Relaxed structures: amorphous Fe59Si18P16Ta7

A learned potential made each cell by melting and quenching, and DFT then relaxed it at 0 K.

A cell of the glass, with its volume free (Fe58P15Si18Ta7), relaxed in r2SCAN:
98
Lattice="10.5851 0 0 0 10.5851 0 0 0 10.5851" pbc="T T T"
P 10.303 9.319 0.043
Fe 3.174 10.262 0.229
Fe 6.193 10.34 0.17
Fe 2.703 2.472 0.533
Fe 0.966 4.612 0.524
Fe 4.785 6.31 0.502
Fe 2.328 6.689 0.452
P 6.506 8.026 0.596
Fe 8.795 3.876 0.838
P 6.636 4.547 1.02
Fe 6.507 2.105 1.058
Fe 0.017 7.387 1.111
Fe 0.104 2.324 1.178
P 3.635 8.379 1.334
Si 3.209 4.729 1.45
Si 8.621 8.202 1.818
Fe 10.145 10.513 1.913
Si 1.798 0.83 1.954
P 8.611 1.812 1.988
Fe 6.874 6.446 2.083
Fe 1.551 8.81 2.13
Fe 7.728 10.304 2.129
Fe 4.371 2.522 2.419
Fe 5.503 8.796 2.365
Si 10.354 4.247 2.548
P 5.667 0.434 2.58
Fe 1.88 3.292 2.69
Fe 5.167 4.808 2.865
Fe 1.26 6.059 2.898
Fe 9.103 6.181 2.862
Fe 7.727 3.835 3.032
Fe 3.472 7.072 3.159
Fe 3.491 10.072 3.192
Fe 7.344 1.465 3.898
P 5.603 6.981 3.851
Fe 10.495 8.012 3.905
Fe 7.545 8.199 3.891
Ta 10.187 2.057 3.969
Si 3.178 4.875 3.972
Fe 1.058 10.459 4.016
Si 9.172 10.092 4.078
Si 2.639 1.695 4.17
Si 5.574 3.259 4.542
Fe 4.876 0.913 4.608
Fe 9.766 4.791 4.731
Si 2.232 8.463 4.671
Fe 6.923 5.41 4.798
Fe 4.756 8.884 4.937
Fe 1.524 3.781 5.088
P 8.787 6.809 5.137
Si 6.883 10.044 5.27
Si 7.986 3.267 5.382
Fe 1.793 6.271 5.36
Fe 4.221 6.661 5.772
Fe 2.887 10.402 6.023
Fe 8.984 0.806 6.12
Si 1.188 1.571 6.122
Fe 8.805 8.838 6.083
Fe 0.434 9.741 6.146
Fe 6.54 1.634 6.245
Fe 3.636 2.482 6.167
Fe 6.642 7.525 6.249
Fe 9.999 3.113 6.481
Si 3.278 4.717 6.729
P 0.356 5.111 6.82
P 4.775 0.687 7.023
Ta 5.829 4.081 7.022
Fe 0.065 7.422 6.973
Fe 2.545 8.164 7.114
Ta 8.423 5.341 7.192
Si 4.835 8.503 7.321
Fe 1.584 3.459 7.632
Si 8.16 2.39 7.817
Ta 7.163 10.185 7.971
Fe 10.498 1.393 8.113
P 1.612 10.123 8.113
Si 8.362 7.827 8.197
Fe 1.867 6.122 8.256
Fe 9.845 9.675 8.341
Fe 4.252 6.098 8.447
Ta 2.974 1.584 8.549
Fe 5.994 1.846 8.761
P 6.4 5.712 8.752
Fe 9.806 3.922 9.027
Fe 4.701 10.169 8.953
Fe 6.142 7.879 9.099
Fe 7.322 3.759 9.506
Si 2.835 4.355 9.453
Si 3.702 8.101 9.501
Fe 1.339 8.37 9.461
P 0.957 2.695 9.708
P 0.182 6.288 9.761
Ta 8.677 1.134 10.141
Fe 0.972 0.471 10.197
Fe 4.955 3.871 10.231
Fe 8.207 9.105 10.205
Ta 8.343 6.225 10.297
P 4.614 1.509 10.515

A cell of the glass, with its volume free (Fe60P17Si18Ta7), relaxed in r2SCAN:
102
Lattice="10.7667 0 0 0 10.7667 0 0 0 10.7667" pbc="T T T"
Fe 0.146 1.758 0.018
Fe 7.728 6.377 0.01
P 0.888 7.868 0.019
Fe 4.982 7.528 0.141
Fe 4.165 0.988 0.195
P 1.934 0.382 0.257
Fe 9.425 8.446 0.285
Fe 10.227 5.874 0.407
Fe 5.439 5.008 0.515
Fe 2.353 5.765 0.472
Fe 8.309 2.066 0.638
Si 6.455 0.688 0.812
Si 9.204 10.689 1.014
Fe 2.431 2.552 1.081
Si 4.484 9.694 1.054
Fe 2.681 8.231 1.216
Ta 7.027 8.957 1.504
Fe 0.626 9.861 1.467
Si 9.92 3.544 1.555
Fe 7.918 4.587 1.671
P 4.222 6.306 1.895
Si 8.716 6.96 2.097
Fe 1.196 4.394 2.212
Fe 0.261 7.363 2.154
Fe 6.365 6.372 2.354
Fe 2.719 0.103 2.5
Fe 10.429 1.425 2.507
Fe 3.627 4.23 2.539
Fe 5.304 0.18 2.843
Fe 7.75 0.501 2.818
P 4.275 2.113 2.859
Fe 2.428 6.555 3.017
Si 7.967 2.729 3.123
Fe 5.943 4.011 3.334
Ta 4.502 8.427 3.286
Ta 9.465 9.333 3.306
Si 1.587 8.84 3.426
Si 1.712 2.481 3.53
P 0.502 5.892 3.766
Si 7.135 7.924 3.904
Si 7.719 5.287 4.07
Ta 10.094 3.863 4.198
Fe 0.943 0.282 4.298
Fe 4.683 5.849 4.347
Fe 9.427 6.823 4.358
Fe 9.412 1.326 4.731
Fe 3.408 1.216 4.789
Ta 6.163 1.575 4.913
Si 4.161 3.56 4.856
Fe 2.092 4.774 4.9
Si 2.851 7.157 5.139
P 4.816 10.227 5.103
P 7.928 10.509 5.075
Fe 2.569 9.495 5.444
Fe 7.887 3.419 5.542
Fe 0.07 9.249 5.618
Fe 8.296 8.465 5.741
Fe 1.193 2.672 5.846
Fe 4.823 8.154 5.838
Fe 5.949 4.639 6.16
Fe 8.251 5.763 6.375
P 2.123 0.675 6.558
P 9.777 2.688 6.562
Si 10.076 7.24 6.618
P 6.584 7.258 6.61
Fe 10.474 4.834 6.748
Fe 3.916 5.765 7.006
Fe 1.527 6.772 7.006
Fe 8.127 1.167 7.086
Fe 10.737 0.752 7.16
P 6.325 2.521 7.18
Ta 3.722 2.576 7.194
P 1.932 4.486 7.212
Ta 6.539 9.971 7.197
P 3.248 8.281 7.396
Si 9.317 9.739 7.553
Fe 1.373 9.501 7.687
Fe 8.117 3.736 8.012
Fe 8.188 7.799 8.157
Fe 5.211 7.902 8.414
Fe 0.721 2.806 8.455
Fe 6.671 5.84 8.566
P 4.439 0.674 8.724
Si 9.183 5.808 8.711
Fe 5.435 3.821 8.806
Fe 2.174 0.911 8.865
Fe 10.604 7.868 8.855
Fe 0.719 5.499 9.006
Si 9.253 1.694 9.078
Fe 2.846 4.136 9.309
Fe 2.517 7.266 9.287
Fe 6.745 1.644 9.36
Si 4.379 5.86 9.382
Fe 3.305 9.511 9.63
Fe 8.15 10.353 9.649
Fe 10.708 10.385 9.636
Fe 5.683 10.012 9.817
P 7.014 8.31 9.861
Fe 9.511 3.878 9.995
Si 7.196 3.867 10.332
P 4.401 3.13 10.636
P 0.98 3.904 10.65

A cell of the glass, with its volume free (Fe58P15Si18Ta7), relaxed in r2SCAN:
98
Lattice="10.6093 0 0 0 10.6093 0 0 0 10.6093" pbc="T T T"
Fe 9.577 5.265 -0.001
Fe 6.975 6.896 0.148
Fe 0.07 1.158 0.249
Fe 6.991 9.689 0.156
Fe 9.209 7.779 0.344
Si 6.132 1.399 0.423
Fe 3.056 7.519 0.428
Fe 4.044 9.978 0.35
P 6.192 4.697 0.648
Fe 3.879 1.737 0.89
P 10.571 3.311 0.978
P 5.284 8.192 0.973
Fe 8.25 0.863 1.14
Fe 3.918 4.361 1.4
Si 10.08 9.832 1.468
Ta 1.378 5.249 1.818
Si 8.205 5.969 1.87
Si 8.098 3.072 1.988
Fe 1.077 7.918 2.034
Fe 1.892 2.572 2.072
Fe 5.677 2.933 2.28
Ta 2.023 10.442 2.299
Fe 6.9 7.916 2.524
Fe 5.827 5.688 2.612
Ta 5.564 10.551 2.552
Fe 9.697 4.445 2.726
Fe 3.969 8.533 2.681
Si 3.473 6.327 2.914
Ta 10.164 1.491 3.051
P 3.818 1.671 3.064
Si 8.171 10.094 3.067
P 10.379 6.552 3.462
Fe 7.348 1.619 3.613
Fe 3.383 3.976 3.728
Fe 10.206 9.011 3.717
Si 0.833 3.698 4.085
Si 2.026 8.491 4.077
Si 6.463 3.934 4.223
Fe 8.228 5.735 4.212
P 5.578 8.591 4.304
Fe 2.181 1.816 4.495
Fe 1.696 6.085 4.511
Fe 7.943 8.295 4.627
Fe 8.778 3.169 4.724
Fe 5.155 1.839 4.842
Fe 3.563 10.348 4.765
Fe 6.02 6.294 4.917
Si 0.856 10.573 4.879
Fe 3.835 7.604 5.091
Fe 6.627 10.331 5.191
Fe 9.002 0.475 5.298
P 3.637 5.518 5.435
Fe 10.143 7.329 5.561
Fe 0.149 2.136 5.825
P 7.188 1.798 5.907
Fe 4.936 3.941 6.06
Fe 2.05 3.968 6.068
Ta 10.089 4.819 6.167
Fe 7.303 4.514 6.43
Si 8.063 6.738 6.413
Fe 1.667 8.529 6.389
Si 3.516 2.075 6.499
Fe 6.265 8.349 6.644
Si 8.891 9.173 6.635
Si 1.485 6.257 6.809
Fe 1.918 0.411 6.905
Fe 4.675 10.537 6.951
P 3.841 8.403 7.074
Fe 4.914 6.287 7.207
Fe 8.59 2.597 7.408
Fe 5.742 2.229 7.65
Fe 7.44 0.061 7.762
Fe 10.166 0.887 7.811
Si 1.337 2.618 7.917
Fe 3.404 4.185 8.041
P 5.84 4.443 8.186
P 0.69 9.554 8.205
Ta 10.148 7.332 8.3
P 9.037 4.797 8.407
Fe 7.276 6.211 8.495
Fe 0.936 4.945 8.676
Fe 2.548 7.121 8.721
Fe 3.405 1.563 8.811
Si 7.807 8.439 8.81
Fe 2.956 9.707 8.793
Si 5.407 0.278 9.112
Ta 5.243 8.287 9.099
Fe 10.061 3.031 9.359
P 8.572 1.317 9.489
Fe 4.926 5.838 9.728
Fe 9.464 9.889 9.682
Fe 4.931 3.231 9.932
Si 2.797 5.198 10.141
Fe 1.967 3.018 10.235
Fe 7.527 3.178 10.256
Fe 1.137 9.078 10.41
P 2.194 0.625 10.476
P 0.772 6.732 10.484

A cell of the glass, with its volume free (Fe60P17Si18Ta7), relaxed in r2SCAN:
102
Lattice="10.7636 0 0 0 10.7636 0 0 0 10.7636" pbc="T T T"
Fe 7.92 6.701 0.076
Fe 1.813 7.935 0.089
Ta 1.275 1.464 0.171
Fe 2.851 3.915 0.206
Si 5.19 4.272 0.308
P 8.156 1.869 0.564
P 8.359 9.189 0.643
Fe 9.739 0.273 0.731
P 0.894 4.604 0.821
Fe 10.013 3.07 0.916
Fe 7.082 0.085 1.25
Fe 7.414 4.01 1.166
P 0.896 9.854 1.228
Fe 10.104 8.067 1.267
Fe 4.663 10.444 1.336
Fe 5.72 1.996 1.364
P 4.997 8.09 1.354
P 3.416 2.003 1.591
Ta 3.374 6.101 1.605
Fe 5.994 5.99 1.95
Fe 2.9 8.862 2.17
Fe 10.242 5.387 2.264
P 8.225 6.241 2.34
Fe 7.165 8.202 2.283
Si 1.111 7.073 2.392
Fe 4.534 3.843 2.496
Si 0.022 1.131 2.634
Fe 2.2 0.402 2.751
Fe 8.457 1.846 2.757
Ta 1.616 3.193 2.94
Ta 8.929 10.011 3.135
P 9.951 3.413 3.183
P 6.504 2.878 3.256
P 4.191 10.272 3.533
Fe 6.3 0.419 3.584
Fe 8.122 4.439 3.593
Fe 4.863 8.025 3.673
Fe 0.769 9.2 3.718
P 4.606 5.742 3.805
Fe 9.614 7.417 3.782
Fe 2.612 6.914 4.191
Si 0.482 5.537 4.292
Fe 6.889 6.488 4.53
Si 6.974 8.859 4.516
Si 3.623 3.265 4.612
Fe 3.44 1.04 4.842
P 9.411 1.128 4.823
Fe 5.757 4.218 4.859
Fe 2.847 9.197 5.071
Fe 7.669 2.387 5.215
Si 5.494 1.76 5.525
Fe 10.164 3.466 5.496
Si 9.979 9.119 5.507
Ta 1.025 0.975 5.645
Fe 1.794 4.242 5.687
P 7.834 4.487 5.739
Fe 5.283 10.121 5.75
Fe 7.834 10.625 5.718
Fe 9.261 6.173 5.887
Fe 0.857 7.216 5.86
Fe 5.46 7.831 6.274
Si 4.21 4.748 6.52
Si 3.036 7.308 6.55
Fe 7.911 8.077 6.641
P 3.224 10.738 6.725
Fe 3.198 2.504 7.001
Fe 6.5 5.707 6.967
Fe 1.254 9.397 7.033
Fe 6.173 3.286 7.132
Si 0.116 5.208 7.221
Si 7.843 1.392 7.491
Fe 0.621 2.825 7.53
Si 10.238 7.809 7.646
Fe 9.288 10.069 7.559
Fe 8.74 3.726 7.673
Fe 5.035 1.056 7.802
Fe 6.653 9.833 7.916
Fe 2.306 4.899 8.033
Fe 4.393 6.397 8.136
Si 0.172 0.669 8.265
Ta 4.134 9.033 8.368
Fe 8.763 6.091 8.466
Fe 1.665 7.24 8.494
Fe 2.367 0.621 8.583
Si 6.52 7.47 8.582
Fe 4.452 3.847 8.801
P 2.292 2.827 9.098
Fe 6.608 5.086 9.295
Fe 8.693 8.402 9.285
Fe 9.497 2.055 9.376
Ta 6.647 2.477 9.536
Fe 0.105 4.445 9.464
Fe 8.139 0.023 9.649
Fe 0.405 9.451 9.557
Si 5.616 0.059 9.932
P 3.052 6.106 9.93
P 8.648 4.236 10
Si 10.546 6.866 10.034
Fe 4.074 1.724 10.19
Fe 5.234 6.653 10.416
Fe 6.357 8.791 10.493
Si 2.895 10.07 10.457
